Relaxed surfaces of Al2Ti (C2/m)

Miller indices refer to the conventional cell with roughly a = 9.7 Å, b = 5.6 Å, c = 8.5 Å, beta = 126.0°. A slab's termination, or an adsorbate's site, needn't be the most stable one. Unless it was free, the lattice is the bulk crystal's, which may come from another functional.

A (001) slab (16 Al and 8 Ti atoms), relaxed in PBEsol:
24
Lattice="5.5648 0 0 -2.7824 4.861 0 0 0 26.3603" pbc="T T F"
Al 0 3.389 7.194
Al 1.358 0.966 7.312
Al 4.207 0.966 7.312
Ti 2.782 3.424 7.56
Ti 2.782 0.115 9.599
Al -1.38 2.528 9.712
Al 1.38 2.528 9.712
Ti 0 0.078 9.854
Al 0 1.646 12.043
Al -1.36 4.083 11.983
Al 1.36 4.083 11.983
Ti 2.782 1.638 12.097
Ti 0 3.223 14.263
Al 2.782 3.215 14.318
Al 1.422 0.778 14.377
Al 4.143 0.778 14.377
Ti 2.782 4.782 16.506
Al 1.402 2.333 16.649
Al 4.163 2.333 16.649
Ti 0 4.746 16.761
Ti 0 1.437 18.8
Al -1.425 3.895 19.049
Al 1.425 3.895 19.049
Al 2.782 1.472 19.167

A (11-1) slab (24 Al and 12 Ti atoms), relaxed in PBEsol:
36
Lattice="5.601 0 0 -1.5088 7.3093 0 0 0 26.2182" pbc="T T F"
Al 1.399 0.834 7.25
Al 4.194 0.801 7.23
Al 4.145 5.691 7.22
Al 2.693 3.27 7.318
Ti -0.048 3.192 7.495
Ti 1.294 5.735 7.538
Ti 4.147 4.198 9.623
Al -0.037 1.649 9.652
Ti 2.798 1.574 9.737
Al 1.357 4.034 9.698
Al 2.714 6.491 9.692
Al -0.112 6.554 9.653
Al 4.229 2.412 11.92
Al 1.347 7.217 11.947
Ti -1.481 7.308 11.931
Al 1.41 2.345 11.985
Ti 2.777 4.677 12.022
Al -0.035 4.823 11.965
Al 4.263 0.751 14.234
Ti 1.387 5.728 14.196
Al 1.444 0.684 14.298
Ti 0.044 3.097 14.287
Al 2.817 3.188 14.271
Al 4.199 5.582 14.253
Ti 2.875 1.521 16.481
Al 1.451 3.914 16.526
Al 2.807 6.371 16.521
Al 0.109 1.446 16.566
Al 4.276 3.851 16.565
Ti 0.017 6.206 16.596
Ti 2.87 4.67 18.68
Ti -1.388 7.212 18.724
Al 1.472 7.135 18.9
Al 1.479 2.294 18.988
Al 4.274 2.262 18.969
Al 0.019 4.713 18.999

A (40-1) slab (40 Al and 20 Ti atoms), relaxed in PBEsol:
60
Lattice="5.5648 0 0 -2.7824 14.7753 0 0 0 23.9112" pbc="T T F"
Al 0 11.441 7.216
Al -1.424 13.849 7.231
Al 1.424 13.849 7.231
Al 1.408 4.022 7.288
Al 4.156 4.022 7.288
Al 0 6.535 7.269
Ti 0 1.643 7.421
Al -1.418 8.955 7.403
Al 1.418 8.955 7.403
Ti 2.782 1.445 7.482
Ti 2.782 6.459 7.573
Ti 2.782 11.399 7.58
Ti 0 9.933 9.632
Al 0 14.663 9.648
Al 1.391 2.441 9.652
Al 4.174 2.441 9.652
Ti 0 4.946 9.712
Al 2.782 4.879 9.671
Al -1.345 7.37 9.669
Al 1.345 7.37 9.669
Al -1.396 12.244 9.671
Al 1.396 12.244 9.671
Ti 2.782 14.687 9.668
Ti 2.782 9.665 9.754
Al 1.424 0.843 11.919
Al 4.141 0.843 11.919
Ti 2.782 3.4 11.921
Ti 0 13.17 11.943
Al 2.782 13.168 11.928
Ti 0 3.14 11.99
Al 1.359 5.697 11.993
Al 4.206 5.697 11.993
Ti 0 8.145 11.968
Al 2.782 8.148 11.984
Al -1.378 10.658 11.956
Al 1.378 10.658 11.956
Ti 2.782 1.594 14.199
Al 0 1.661 14.24
Ti 2.782 6.628 14.243
Al -1.396 9.071 14.24
Al 1.396 9.071 14.24
Ti 2.782 11.65 14.157
Al -1.345 13.945 14.242
Al 1.345 13.945 14.242
Al 1.391 4.099 14.259
Al 4.173 4.099 14.259
Al 0 6.653 14.264
Ti 0 11.382 14.279
Ti 0 0.081 16.338
Ti 2.782 9.916 16.331
Ti 0 5.096 16.429
Ti 2.782 4.897 16.49
Al -1.418 12.36 16.508
Al 1.418 12.36 16.508
Al 2.782 0.005 16.642
Al 1.374 2.518 16.623
Al 4.191 2.518 16.623
Al 1.424 7.467 16.68
Al 4.141 7.467 16.68
Al 0 9.874 16.695

A (20-1) slab (48 Al and 24 Ti atoms), relaxed in PBEsol:
72
Lattice="5.5648 0 0 0 13.8508 0 0 0 29.2797" pbc="T T F"
Al 1.414 3.75 7.428
Al 4.151 3.75 7.428
Al 0 6.034 8.027
Al 2.782 12.874 8.143
Ti 2.782 5.836 8.353
Ti 0 12.704 8.387
Al 1.347 1.239 8.818
Al 4.218 1.239 8.818
Al 1.423 8.231 8.821
Al 4.142 8.231 8.821
Ti 2.782 10.593 9.698
Ti 2.782 3.392 9.808
Ti 0 3.675 9.751
Ti 0 10.35 9.852
Al 1.394 5.864 10.6
Al 4.17 5.864 10.6
Al 1.386 12.76 10.614
Al 4.179 12.76 10.614
Al 2.782 1.219 11.339
Ti 0 1.233 11.376
Al 0 8.164 11.357
Ti 2.782 8.163 11.404
Al 1.386 3.607 12.207
Al 4.179 3.607 12.207
Al 1.402 10.53 12.209
Al 4.163 10.53 12.209
Ti 0 6.002 13.042
Al 2.782 5.982 13.024
Al 0 12.908 13.034
Ti 2.782 12.929 13.046
Al 1.427 1.379 13.814
Al 4.138 1.379 13.814
Al 1.357 8.302 13.822
Al 4.208 8.302 13.822
Ti 0 3.512 14.627
Ti 2.782 3.822 14.644
Ti 2.782 10.438 14.636
Ti 0 10.749 14.653
Al 1.357 5.958 15.457
Al 4.208 5.958 15.457
Al 1.427 12.882 15.466
Al 4.138 12.882 15.466
Ti 2.782 1.331 16.234
Al 0 1.353 16.246
Ti 0 8.259 16.238
Al 2.782 8.278 16.256
Al 1.402 3.73 17.071
Al 4.163 3.73 17.071
Al 1.386 10.654 17.072
Al 4.179 10.654 17.072
Al 0 6.096 17.922
Ti 2.782 6.098 17.875
Ti 0 13.028 17.904
Al 2.782 13.041 17.941
Al 1.386 1.501 18.666
Al 4.179 1.501 18.666
Al 1.394 8.397 18.68
Al 4.17 8.397 18.68
Ti 0 3.91 19.428
Ti 0 10.586 19.529
Ti 2.782 10.868 19.471
Ti 2.782 3.667 19.582
Al 1.423 6.029 20.459
Al 4.142 6.029 20.459
Al 1.347 13.021 20.461
Al 4.218 13.021 20.461
Ti 0 1.556 20.893
Ti 2.782 8.424 20.927
Al 2.782 1.387 21.137
Al 0 8.226 21.252
Al 1.414 10.51 21.852
Al 4.151 10.51 21.852
